Relaxed surfaces of CsTe4Al4Sb2Li (C2)

Miller indices refer to the conventional cell with roughly a = 6.3 Å, b = 39.9 Å, c = 6.2 Å, beta = 90.3°. A slab's termination, or an adsorbate's site, needn't be the most stable one. Unless it was free, the lattice is the bulk crystal's, which may come from another functional.

A (061) slab (24 Al, 6 Cs, 6 Li, 12 Sb and 24 Te atoms), relaxed in r2SCAN+rVV10 with the first 26 atoms held:
72
Lattice="6.2677 0 0 -3.0458 27.2907 0 0 0 29.6883" pbc="T T F"
Te 1.608 27.023 12.44
Li -0.029 20.477 12.719
Te 1.526 18.253 12.774
Te 1.479 22.812 12.751
Al -0.044 16.078 12.855
Sb 1.516 13.913 12.961
Sb 1.501 9.57 13.146
Al -0.059 11.744 13.051
Al -0.073 7.409 13.245
Te 1.483 5.218 13.328
Cs 1.481 1.435 14.026
Te -1.637 24.932 14.734
Al 3.104 22.771 14.81
Al -0.029 22.883 14.913
Te -1.614 16.198 15.029
Li 3.09 18.418 14.989
Te -1.538 20.724 15.042
Al 3.075 14.024 15.129
Sb 4.634 11.855 15.219
Al 3.06 9.685 15.32
Sb 4.62 7.509 15.406
Al 3.046 5.347 15.512
Te 4.609 3.16 15.585
Cs 1.536 26.668 16.283
Te 1.578 22.895 16.969
Li -0.059 16.348 17.248
Te 1.264 22.192 8.018
Sb 1.619 18.008 8.23
Te 1.478 26.975 8.249
Sb 1.736 13.728 8.386
Li 0.075 24.539 8.396
Te 1.791 9.463 8.793
Al 0.226 20.125 8.955
Al 0.39 15.883 9.107
Al 0.515 11.641 9.336
Cs 1.575 5.76 9.431
Te 1.427 1.825 10.187
Li 2.897 22.601 10.151
Al 3.095 26.963 10.274
Al -0.01 27.031 10.38
Al 2.976 18.119 10.53
Te -1.582 24.927 10.54
Te -1.801 20.321 10.572
Al 3.05 13.798 10.736
Sb -1.674 15.977 10.732
Sb 4.654 11.636 10.901
Te 4.74 7.288 11.029
Al 3.169 9.424 11.028
Cs 4.613 3.483 11.796
Al 0.013 11.992 17.331
Te 1.554 14.134 17.302
Te 1.487 18.638 17.338
Sb 1.497 9.783 17.473
Sb 1.413 5.449 17.636
Al -0.118 7.628 17.631
Te 1.286 1.169 17.871
Al -0.236 3.331 17.861
Cs -1.807 24.655 18.619
Al 3.615 9.764 19.043
Li 3.458 14.193 19.223
Al 3.461 5.53 19.288
Al 3.071 18.619 19.428
Te -1.647 20.75 19.358
Al 3.307 1.303 19.507
Al -0.018 18.72 19.511
Te -1.331 11.935 19.608
Te -1.556 16.573 19.572
Sb 4.839 7.679 19.985
Te 1.152 26.36 20.143
Sb 4.708 3.429 20.196
Cs 1.455 22.354 20.886
Te 1.563 18.645 21.53

A (041) slab (16 Al, 4 Cs, 4 Li, 8 Sb and 16 Te atoms), relaxed in r2SCAN+rVV10 with the first 21 atoms held:
48
Lattice="6.2677 0 0 -3.0751 23.6011 0 0 0 28.1697" pbc="T T F"
Te 1.541 16.775 12.133
Al -0.059 2.163 12.211
Te 4.712 11.222 12.314
Sb 1.501 0.051 12.715
Al 3.119 21.541 13.23
Te 4.584 7.149 13.427
Cs 1.54 13.197 13.544
Sb -1.589 19.423 13.733
Li 3.075 4.85 13.844
Te 4.63 2.678 14.325
Al 3.104 17.321 14.251
Te -1.6 15.189 14.743
Al 3.06 0.559 14.822
Te 1.468 9.61 14.967
Sb 1.545 22.056 15.341
Al -0.059 7.503 15.456
Al 3.075 7.633 15.535
Al -0.029 19.944 15.845
Te 1.567 5.539 16.076
Cs 4.64 11.611 16.153
Sb 1.531 17.829 16.356
Te 4.6 10.27 8.244
Li 3.155 7.958 8.833
Te 4.42 5.608 8.866
Te 1.492 12.752 9.707
Sb 4.841 1.591 9.968
Al 3.409 3.79 10.224
Al -0.051 10.678 10.229
Al 3.097 10.773 10.305
Cs -1.608 14.755 10.577
Li -0.279 6.492 10.909
Te 1.538 8.721 10.895
Sb 1.842 20.985 10.911
Al 0.534 23.258 11.185
Te 1.366 4.331 11.758
Al 0.528 19.15 12.195
Li 0.29 3.128 16.139
Al -0.174 15.799 16.933
Al -2.608 22.336 16.889
Te 1.74 0.999 17.053
Te 1.333 13.688 17.351
Te 4.672 7.949 17.531
Al 3.586 18.255 17.939
Sb -1.309 20.495 18.162
Al 3.361 14.175 18.903
Cs 1.174 10.122 19.147
Sb -1.467 16.364 19.219
Te 4.223 12.119 19.945

A (061) slab (40 Al, 10 Cs, 10 Li, 20 Sb and 40 Te atoms), relaxed in r2SCAN+rVV10 with the first 48 atoms held:
120
Lattice="6.2677 0 0 -3.0458 27.2907 0 0 0 38.7463" pbc="T T F"
Al -0.029 22.883 14.913
Te -1.614 16.198 15.029
Li 3.09 18.418 14.989
Te -1.538 20.724 15.042
Al 3.075 14.024 15.129
Sb 4.634 11.855 15.219
Al 3.06 9.685 15.32
Sb 4.62 7.509 15.406
Al 3.046 5.347 15.512
Te 4.609 3.16 15.585
Cs 1.536 26.668 16.283
Te 1.578 22.895 16.969
Li -0.059 16.348 17.248
Te 1.496 14.125 17.303
Te 1.45 18.684 17.28
Al -0.073 11.95 17.384
Sb 1.487 9.784 17.49
Al -0.088 7.615 17.58
Sb 1.472 5.442 17.675
Al -0.103 3.281 17.774
Te 1.453 1.09 17.857
Cs -1.594 24.597 18.555
Al 3.075 18.643 19.339
Te -1.666 20.804 19.263
Al -0.059 18.755 19.442
Li 3.06 14.29 19.518
Te 4.625 12.07 19.558
Te -1.567 16.596 19.571
Sb 4.605 7.726 19.748
Al 3.046 9.896 19.658
Al 3.031 5.556 19.849
Sb 4.59 3.381 19.935
Al 3.016 1.218 20.041
Te 1.534 26.323 20.114
Cs 1.506 22.54 20.812
Te 1.549 18.767 21.498
Te 1.467 9.996 21.832
Li -0.088 12.22 21.777
Te 1.42 14.556 21.809
Al -0.103 7.821 21.913
Sb 1.457 5.656 22.019
Al -0.117 3.487 22.109
Sb 1.443 1.313 22.204
Al 3.09 26.443 22.303
Te -1.622 24.252 22.386
Cs -1.624 20.469 23.084
Te -1.696 16.676 23.792
Al 3.046 14.515 23.868
Te 1.158 22.202 8.025
Sb 1.585 18.01 8.234
Te 1.349 26.975 8.195
Sb 1.736 13.734 8.383
Li -0.046 24.54 8.407
Te 1.847 9.492 8.788
Al 0.171 20.111 8.963
Al 0.374 15.877 9.115
Al 0.534 11.645 9.349
Cs 1.601 5.806 9.421
Te 1.293 1.866 10.132
Li 2.853 22.608 10.097
Al 2.951 27.01 10.233
Al -0.155 27.076 10.307
Al 2.929 18.096 10.544
Te -1.724 24.977 10.539
Te -1.87 20.316 10.564
Al 3.065 13.784 10.726
Sb -1.689 15.976 10.741
Sb 4.702 11.649 10.948
Te 4.783 7.3 11.039
Al 3.22 9.438 11.027
Cs 4.572 3.544 11.803
Te 1.438 27.106 12.381
Li -0.125 20.457 12.702
Te 1.46 18.21 12.783
Te 1.48 22.752 12.777
Al -0.078 16.055 12.882
Sb 1.544 13.918 12.953
Sb 1.549 9.564 13.137
Al -0.001 11.756 13.113
Te 1.503 5.243 13.328
Al -0.037 7.413 13.275
Cs 1.407 1.394 13.995
Te -1.654 24.896 14.75
Al 3.095 22.742 14.822
Al -0.105 14.622 23.945
Al 3.065 5.796 24.141
Te 4.62 7.95 24.076
Li 2.988 10.181 24.118
Te 4.653 12.48 24.06
Al 3.063 1.425 24.313
Sb 4.614 3.618 24.279
Al -0.089 24.412 24.548
Sb 1.55 26.549 24.478
Te 1.464 22.269 24.678
Cs 1.39 18.355 25.272
Te 1.484 14.613 25.977
Te 1.528 5.924 26.318
Al 0.014 3.76 26.373
Li -0.109 8.151 26.355
Te 1.406 10.44 26.422
Sb 1.491 1.548 26.479
Sb -1.688 24.518 26.701
Al 3.071 26.705 26.704
Te -1.869 20.229 26.91
Al 2.908 22.415 26.931
Cs 4.322 16.451 27.682
Al 3.587 1.541 28.08
Li 3.457 5.959 28.211
Al 0.363 24.601 28.349
Te 4.539 12.553 28.407
Al 2.991 10.422 28.511
Al 0.175 20.372 28.516
Te 4.928 3.704 28.644
Al -0.102 10.522 28.593
Te 4.63 8.377 28.668
Te 1.05 18.123 29.147
Sb 1.746 26.75 29.051
Sb 1.577 22.481 29.264
Cs 1.364 14.171 29.936
Te 1.481 10.467 30.61
